Relaxed structures from a DFT study of monolayer GaSe-type AlTe on a polar monolayer of α-In2Se3; 1×1 on 1×1 cells, the polar layer strained to fit

They can include metastable forms, forms that only their symmetry keeps from distorting, and reference structures, such as a clean host or a free molecule. Many lattices were held, and may come from another functional.

A free-standing sheet (2 Al and 2 Te atoms), relaxed in r2SCAN+rVV10 with the lattice free:
4
Lattice="3.5312 -2.0387 0 3.5312 2.0387 0 0 0 20" pbc="T T F"
Te 0 0 7.45
Al 2.354 0 8.719
Al 2.354 0 11.281
Te 0 0 12.55

A free-standing sheet (2 In and 3 Se atoms), relaxed in r2SCAN+rVV10:
5
Lattice="3.5312 -2.0387 0 3.5312 2.0387 0 0 0 21" pbc="T T F"
Se 0 0 7.154
In 2.354 0 8.371
Se 2.354 0 10.882
In 4.708 0 12.555
Se 0 0 13.846

A free-standing sheet (2 Al and 2 Te atoms), relaxed in rev-vdW-DF2 with the lattice free:
4
Lattice="3.5391 -2.0433 0 3.5391 2.0433 0 0 0 20" pbc="T T F"
Te 0 0 7.425
Al 2.359 0 8.717
Al 2.359 0 11.283
Te 0 0 12.575

A free-standing sheet (2 In and 3 Se atoms), relaxed in rev-vdW-DF2:
5
Lattice="3.5391 -2.0433 0 3.5391 2.0433 0 0 0 21" pbc="T T F"
Se 0 0 7.106
In 2.359 0 8.356
Se 2.359 0 10.896
In 4.719 0 12.571
Se 0 0 13.894

A free-standing sheet (2 Al, 2 In, 3 Se and 2 Te atoms), loosely relaxed in rev-vdW-DF2:
9
Lattice="3.5391 -2.0433 0 3.5391 2.0433 0 0 0 30" pbc="T T F"
Se 4.719 0 7.074
In 0 0 8.322
Se 0 0 10.865
In 2.359 0 12.536
Se 4.719 0 13.868
Te 4.719 0 17.781
Al 0 0 19.071
Al 0 0 21.637
Te 4.719 0 22.928

A free-standing sheet (2 Al, 2 In, 3 Se and 2 Te atoms), loosely relaxed in rev-vdW-DF2:
9
Lattice="3.5391 -2.0433 0 3.5391 2.0433 0 0 0 30" pbc="T T F"
Se 4.719 0 7.449
In 0 0 8.696
Se 0 0 11.243
In 2.359 0 12.904
Se 4.719 0 14.242
Te 2.359 0 17.414
Al 4.719 0 18.702
Al 4.719 0 21.269
Te 2.359 0 22.56

A free-standing sheet (2 Al, 2 In, 3 Se and 2 Te atoms), loosely relaxed in rev-vdW-DF2:
9
Lattice="3.5391 -2.0433 0 3.5391 2.0433 0 0 0 30" pbc="T T F"
Se 4.719 0 7.469
In 0 0 8.716
Se 0 0 11.264
In 2.359 0 12.925
Se 4.719 0 14.262
Te 2.359 0 17.391
Al 0 0 18.676
Al 0 0 21.243
Te 2.359 0 22.534

A free-standing sheet (2 Al, 2 In, 3 Se and 2 Te atoms), loosely relaxed in rev-vdW-DF2:
9
Lattice="3.5391 -2.0433 0 3.5391 2.0433 0 0 0 30" pbc="T T F"
Se 4.719 0 7.468
In 0 0 8.715
Se 0 0 11.261
In 2.359 0 12.926
Se 4.719 0 14.26
Te 0 0 17.388
Al 4.719 0 18.679
Al 4.719 0 21.245
Te 0 0 22.537

A free-standing sheet (2 Al, 2 In, 3 Se and 2 Te atoms), loosely relaxed in rev-vdW-DF2:
9
Lattice="3.5391 -2.0433 0 3.5391 2.0433 0 0 0 30" pbc="T T F"
Se 4.719 0 7.075
In 0 0 8.323
Se 0 0 10.866
In 2.359 0 12.537
Se 4.719 0 13.869
Te 4.719 0 17.78
Al 2.359 0 19.069
Al 2.359 0 21.636
Te 4.719 0 22.927

A free-standing sheet (2 Al, 2 In, 3 Se and 2 Te atoms), relaxed in r2SCAN+rVV10:
9
Lattice="3.5312 -2.0387 0 3.5312 2.0387 0 0 0 29" pbc="T T F"
Se 4.708 0 6.994
In 0 0 8.208
Se 0 0 10.724
In 2.354 0 12.389
Se 4.708 0 13.687
Te 0 0 16.925
Al 2.354 0 18.19
Al 2.354 0 20.752
Te 0 0 22.02

A free-standing sheet (2 Al, 2 In, 3 Se and 2 Te atoms), loosely relaxed in rev-vdW-DF2:
9
Lattice="3.5391 -2.0433 0 3.5391 2.0433 0 0 0 30" pbc="T T F"
Se 2.359 0 7.43
In 0 0 8.754
Se 4.719 0 10.428
In 4.719 0 12.969
Se 2.359 0 14.224
Te 4.719 0 17.434
Al 0 0 18.724
Al 0 0 21.29
Te 4.719 0 22.581

A free-standing sheet (2 Al, 2 In, 3 Se and 2 Te atoms), loosely relaxed in rev-vdW-DF2:
9
Lattice="3.5391 -2.0433 0 3.5391 2.0433 0 0 0 30" pbc="T T F"
Se 2.359 0 7.043
In 0 0 8.367
Se 4.719 0 10.041
In 4.719 0 12.582
Se 2.359 0 13.838
Te 2.359 0 17.816
Al 4.719 0 19.109
Al 4.719 0 21.675
Te 2.359 0 22.966

A free-standing sheet (2 Al, 2 In, 3 Se and 2 Te atoms), loosely relaxed in rev-vdW-DF2:
9
Lattice="3.5391 -2.0433 0 3.5391 2.0433 0 0 0 30" pbc="T T F"
Se 2.359 0 7.433
In 0 0 8.756
Se 4.719 0 10.431
In 4.719 0 12.972
Se 2.359 0 14.227
Te 0 0 17.428
Al 2.359 0 18.721
Al 2.359 0 21.287
Te 0 0 22.579

A free-standing sheet (2 Al, 2 In, 3 Se and 2 Te atoms), loosely relaxed in rev-vdW-DF2:
9
Lattice="3.5391 -2.0433 0 3.5391 2.0433 0 0 0 30" pbc="T T F"
Se 2.359 0 7.042
In 0 0 8.366
Se 4.719 0 10.04
In 4.719 0 12.581
Se 2.359 0 13.837
Te 2.359 0 17.817
Al 0 0 19.11
Al 0 0 21.675
Te 2.359 0 22.967

A free-standing sheet (2 Al, 2 In, 3 Se and 2 Te atoms), loosely relaxed in rev-vdW-DF2:
9
Lattice="3.5391 -2.0433 0 3.5391 2.0433 0 0 0 30" pbc="T T F"
Se 2.359 0 7.398
In 0 0 8.721
Se 4.719 0 10.396
In 4.719 0 12.937
Se 2.359 0 14.192
Te 4.719 0 17.473
Al 2.359 0 18.765
Al 2.359 0 21.331
Te 4.719 0 22.623

A free-standing sheet (2 Al, 2 In, 3 Se and 2 Te atoms), relaxed in r2SCAN+rVV10:
9
Lattice="3.5312 -2.0387 0 3.5312 2.0387 0 0 0 29" pbc="T T F"
Se 2.354 0 6.965
In 0 0 8.257
Se 4.708 0 9.929
In 4.708 0 12.44
Se 2.354 0 13.657
Te 0 0 16.958
Al 4.708 0 18.226
Al 4.708 0 20.787
Te 0 0 22.056

A free-standing sheet (2 Al, 2 In, 3 Se and 2 Te atoms), relaxed in rev-vdW-DF2:
9
Lattice="3.5391 -2.0433 0 3.5391 2.0433 0 0 0 30" pbc="T T F"
Se 4.719 0 7.489
In 0 0 8.736
Se 0 0 11.282
In 2.359 0 12.948
Se 4.719 0 14.282
Te 0 0 17.364
Al 2.359 0 18.652
Al 2.359 0 21.218
Te 0 0 22.509

A free-standing sheet (2 Al, 2 In, 3 Se and 2 Te atoms), relaxed in rev-vdW-DF2:
9
Lattice="3.5391 -2.0433 0 3.5391 2.0433 0 0 0 30" pbc="T T F"
Se 2.359 0 7.451
In 0 0 8.775
Se 4.719 0 10.45
In 4.719 0 12.991
Se 2.359 0 14.246
Te 0 0 17.406
Al 4.719 0 18.697
Al 4.719 0 21.263
Te 0 0 22.554

A free-standing sheet (2 Al and 2 Te atoms), relaxed in optB86b-vdW with the lattice free:
4
Lattice="3.5335 -2.0401 0 3.5335 2.0401 0 0 0 20" pbc="T T F"
Te 0 0 7.424
Al 2.356 0 8.717
Al 2.356 0 11.283
Te 0 0 12.576

A free-standing sheet (2 In and 3 Se atoms), relaxed in optB86b-vdW:
5
Lattice="3.5335 -2.0401 0 3.5335 2.0401 0 0 0 21" pbc="T T F"
Se 0 0 7.107
In 2.356 0 8.359
Se 2.356 0 10.896
In 4.711 0 12.569
Se 0 0 13.894

A free-standing sheet (2 Al, 2 In, 3 Se and 2 Te atoms), relaxed in optB86b-vdW:
9
Lattice="3.5335 -2.0401 0 3.5335 2.0401 0 0 0 30" pbc="T T F"
Se 4.711 0 7.485
In 0 0 8.734
Se 0 0 11.277
In 2.356 0 12.942
Se 4.711 0 14.277
Te 0 0 17.364
Al 2.356 0 18.654
Al 2.356 0 21.22
Te 0 0 22.514

A free-standing sheet (2 Al, 2 In, 3 Se and 2 Te atoms), relaxed in optB86b-vdW:
9
Lattice="3.5335 -2.0401 0 3.5335 2.0401 0 0 0 30" pbc="T T F"
Se 2.356 0 7.449
In 0 0 8.774
Se 4.711 0 10.447
In 4.711 0 12.986
Se 2.356 0 14.242
Te 0 0 17.405
Al 4.711 0 18.698
Al 4.711 0 21.263
Te 0 0 22.557
